Relaxed surfaces of Ru3Ti2O10 (Cmmm)

Miller indices refer to the conventional cell with roughly a = 32.2 Å, b = 6.4 Å, c = 3.0 Å. A slab's termination, or an adsorbate's site, needn't be the most stable one. Unless it was free, the lattice is the bulk crystal's, which may come from another functional.

A (100) slab (20 O, 6 Ru and 4 Ti atoms, net moment 1.2 μB), relaxed in RPBE:
30
Lattice="3.072 0 0 0 6.5171 0 0 0 30.3254" pbc="T T F"
O 0 0 7.348
Ti 1.536 0 8.379
O 1.536 2.036 8.484
O 1.536 4.481 8.484
Ti 0 3.259 8.809
O 0 0 9.911
O 0 3.259 10.618
Ru 0 0 11.826
O 1.536 1.295 11.899
O 1.536 5.222 11.899
Ru 1.536 3.259 11.985
O 0 3.259 13.211
O 0 0 13.858
Ru 1.536 0 15.163
O 1.536 1.974 15.163
Ru 0 3.259 15.163
O 1.536 4.543 15.163
O 0 0 16.468
O 0 3.259 17.115
Ru 1.536 3.259 18.34
O 1.536 1.295 18.427
O 1.536 5.222 18.427
Ru 0 0 18.499
O 0 3.259 19.707
O 0 0 20.414
Ti 0 3.259 21.517
O 1.536 2.036 21.842
O 1.536 4.481 21.842
Ti 1.536 0 21.946
O 0 0 22.978

A (100) slab with O added as an adsorbate (41 O, 12 Ru and 8 Ti atoms, net moment 2.3 μB), relaxed in RPBE with the first 46 atoms held:
61
Lattice="6.1439 0 0 0 6.5171 0 0 0 30.3254" pbc="T T F"
O 0 0 6.098
O 3.072 0 6.098
Ti 1.536 0 7.129
Ti 4.608 0 7.129
O 1.536 2.036 7.234
O 4.608 2.036 7.234
O 1.536 4.481 7.234
O 4.608 4.481 7.234
Ti 0 3.259 7.559
Ti 3.072 3.259 7.559
O 0 0 8.661
O 3.072 0 8.661
O 0 3.259 9.368
O 3.072 3.259 9.368
Ru 0 0 10.576
Ru 3.072 0 10.576
O 1.536 1.295 10.649
O 4.608 1.295 10.649
O 1.536 5.222 10.649
O 4.608 5.222 10.649
Ru 1.536 3.259 10.735
Ru 4.608 3.259 10.735
O 0 3.259 11.961
O 3.072 3.259 11.961
O 0 0 12.608
O 3.072 0 12.608
Ru 1.536 0 13.913
Ru 4.608 0 13.913
O 1.536 1.974 13.913
O 4.608 1.974 13.913
Ru 0 3.259 13.913
Ru 3.072 3.259 13.913
O 1.536 4.543 13.913
O 4.608 4.543 13.913
O 0 0 15.218
O 3.072 0 15.218
O 0 3.259 15.865
O 3.072 3.259 15.865
Ru 1.536 3.259 17.09
Ru 4.608 3.259 17.09
Ru 0 0 17.249
Ru 3.072 0 17.249
O 1.536 1.295 17.177
O 4.608 1.295 17.177
O 1.536 5.222 17.177
O 4.608 5.222 17.177
O 0 3.259 18.2
O 3.072 3.259 18.403
O 0 0 19.083
O 3.072 0 19.098
Ti 3.072 3.259 20.283
O 1.621 1.983 20.574
O 4.523 1.983 20.574
O 1.621 4.534 20.574
O 4.523 4.534 20.574
Ti 1.558 0 20.797
Ti 4.586 0 20.797
Ti 0 3.259 21.041
O 0 0 21.758
O 3.072 0 21.815
O 0 3.259 22.661

A (100) slab (40 O, 12 Ru and 8 Ti atoms, net moment 2.3 μB), relaxed in RPBE with the first 46 atoms held:
60
Lattice="6.1439 0 0 0 6.5171 0 0 0 30.3254" pbc="T T F"
O 0 0 6.098
O 3.072 0 6.098
Ti 1.536 0 7.129
Ti 4.608 0 7.129
O 1.536 2.036 7.234
O 4.608 2.036 7.234
O 1.536 4.481 7.234
O 4.608 4.481 7.234
Ti 0 3.259 7.559
Ti 3.072 3.259 7.559
O 0 0 8.661
O 3.072 0 8.661
O 0 3.259 9.368
O 3.072 3.259 9.368
Ru 0 0 10.576
Ru 3.072 0 10.576
O 1.536 1.295 10.649
O 4.608 1.295 10.649
O 1.536 5.222 10.649
O 4.608 5.222 10.649
Ru 1.536 3.259 10.735
Ru 4.608 3.259 10.735
O 0 3.259 11.961
O 3.072 3.259 11.961
O 0 0 12.608
O 3.072 0 12.608
Ru 1.536 0 13.913
Ru 4.608 0 13.913
O 1.536 1.974 13.913
O 4.608 1.974 13.913
Ru 0 3.259 13.913
Ru 3.072 3.259 13.913
O 1.536 4.543 13.913
O 4.608 4.543 13.913
O 0 0 15.218
O 3.072 0 15.218
O 0 3.259 15.865
O 3.072 3.259 15.865
Ru 1.536 3.259 17.09
Ru 4.608 3.259 17.09
Ru 0 0 17.249
Ru 3.072 0 17.249
O 1.536 1.295 17.177
O 4.608 1.295 17.177
O 1.536 5.222 17.177
O 4.608 5.222 17.177
O 0 3.259 18.456
O 3.072 3.259 18.456
O 0 0 19.164
O 3.072 0 19.164
Ti 0 3.259 20.267
Ti 3.072 3.259 20.266
O 1.536 2.036 20.593
O 4.608 2.036 20.593
O 1.536 4.481 20.593
O 4.608 4.481 20.593
Ti 1.536 0 20.695
Ti 4.608 0 20.695
O 0 0 21.725
O 3.072 0 21.726

A (100) slab with Cl added as an adsorbate (1 Cl, 40 O, 12 Ru and 8 Ti atoms, net moment 2.4 μB), relaxed in RPBE with the first 46 atoms held:
61
Lattice="6.1439 0 0 0 6.5171 0 0 0 30.3254" pbc="T T F"
O 0 0 6.098
O 3.072 0 6.098
Ti 1.536 0 7.129
Ti 4.608 0 7.129
O 1.536 2.036 7.234
O 4.608 2.036 7.234
O 1.536 4.481 7.234
O 4.608 4.481 7.234
Ti 0 3.259 7.559
Ti 3.072 3.259 7.559
O 0 0 8.661
O 3.072 0 8.661
O 0 3.259 9.368
O 3.072 3.259 9.368
Ru 0 0 10.576
Ru 3.072 0 10.576
O 1.536 1.295 10.649
O 4.608 1.295 10.649
O 1.536 5.222 10.649
O 4.608 5.222 10.649
Ru 1.536 3.259 10.735
Ru 4.608 3.259 10.735
O 0 3.259 11.961
O 3.072 3.259 11.961
O 0 0 12.608
O 3.072 0 12.608
Ru 1.536 0 13.913
Ru 4.608 0 13.913
O 1.536 1.974 13.913
O 4.608 1.974 13.913
Ru 0 3.259 13.913
Ru 3.072 3.259 13.913
O 1.536 4.543 13.913
O 4.608 4.543 13.913
O 0 0 15.218
O 3.072 0 15.218
O 0 3.259 15.865
O 3.072 3.259 15.865
Ru 1.536 3.259 17.09
Ru 4.608 3.259 17.09
Ru 0 0 17.249
Ru 3.072 0 17.249
O 1.536 1.295 17.177
O 4.608 1.295 17.177
O 1.536 5.222 17.177
O 4.608 5.222 17.177
O 6.14 3.259 18.248
O 3.069 3.259 18.451
O 0.017 0 19.134
O 3.085 0 19.157
Ti 3.048 3.259 20.26
O 1.477 2.033 20.594
O 4.538 2.033 20.602
O 1.477 4.484 20.594
O 4.538 4.484 20.602
Ti 1.385 0 20.696
Ti 4.442 0 20.701
Ti 6.121 3.259 20.936
O 2.974 0 21.735
O 6.051 0 21.713
Cl 6.109 3.259 23.151

A (100) slab (40 O, 12 Ru and 8 Ti atoms, net moment 2.3 μB), relaxed in RPBE with the first 46 atoms held:
60
Lattice="6.1439 0 0 0 6.5171 0 0 0 30.3254" pbc="T T F"
O 0 0 6.098
O 3.072 0 6.098
Ti 1.536 0 7.129
Ti 4.608 0 7.129
O 1.536 2.036 7.234
O 4.608 2.036 7.234
O 1.536 4.481 7.234
O 4.608 4.481 7.234
Ti 0 3.259 7.559
Ti 3.072 3.259 7.559
O 0 0 8.661
O 3.072 0 8.661
O 0 3.259 9.368
O 3.072 3.259 9.368
Ru 0 0 10.576
Ru 3.072 0 10.576
O 1.536 1.295 10.649
O 4.608 1.295 10.649
O 1.536 5.222 10.649
O 4.608 5.222 10.649
Ru 1.536 3.259 10.735
Ru 4.608 3.259 10.735
O 0 3.259 11.961
O 3.072 3.259 11.961
O 0 0 12.608
O 3.072 0 12.608
Ru 1.536 0 13.913
Ru 4.608 0 13.913
O 1.536 1.974 13.913
O 4.608 1.974 13.913
Ru 0 3.259 13.913
Ru 3.072 3.259 13.913
O 1.536 4.543 13.913
O 4.608 4.543 13.913
O 0 0 15.218
O 3.072 0 15.218
O 0 3.259 15.865
O 3.072 3.259 15.865
Ru 1.536 3.259 17.09
Ru 4.608 3.259 17.09
Ru 0 0 17.249
Ru 3.072 0 17.249
O 1.536 1.295 17.177
O 4.608 1.295 17.177
O 1.536 5.222 17.177
O 4.608 5.222 17.177
O 3.066 3.259 18.457
O 6.138 3.259 18.457
O 0.025 0 19.162
O 3.096 0 19.164
Ti 3.036 3.259 20.27
Ti 6.108 3.259 20.27
O 1.477 2.036 20.596
O 4.549 2.036 20.595
O 1.477 4.481 20.596
O 4.549 4.481 20.595
Ti 1.365 0 20.708
Ti 4.435 0 20.707
O 2.975 0 21.747
O 6.047 0 21.745
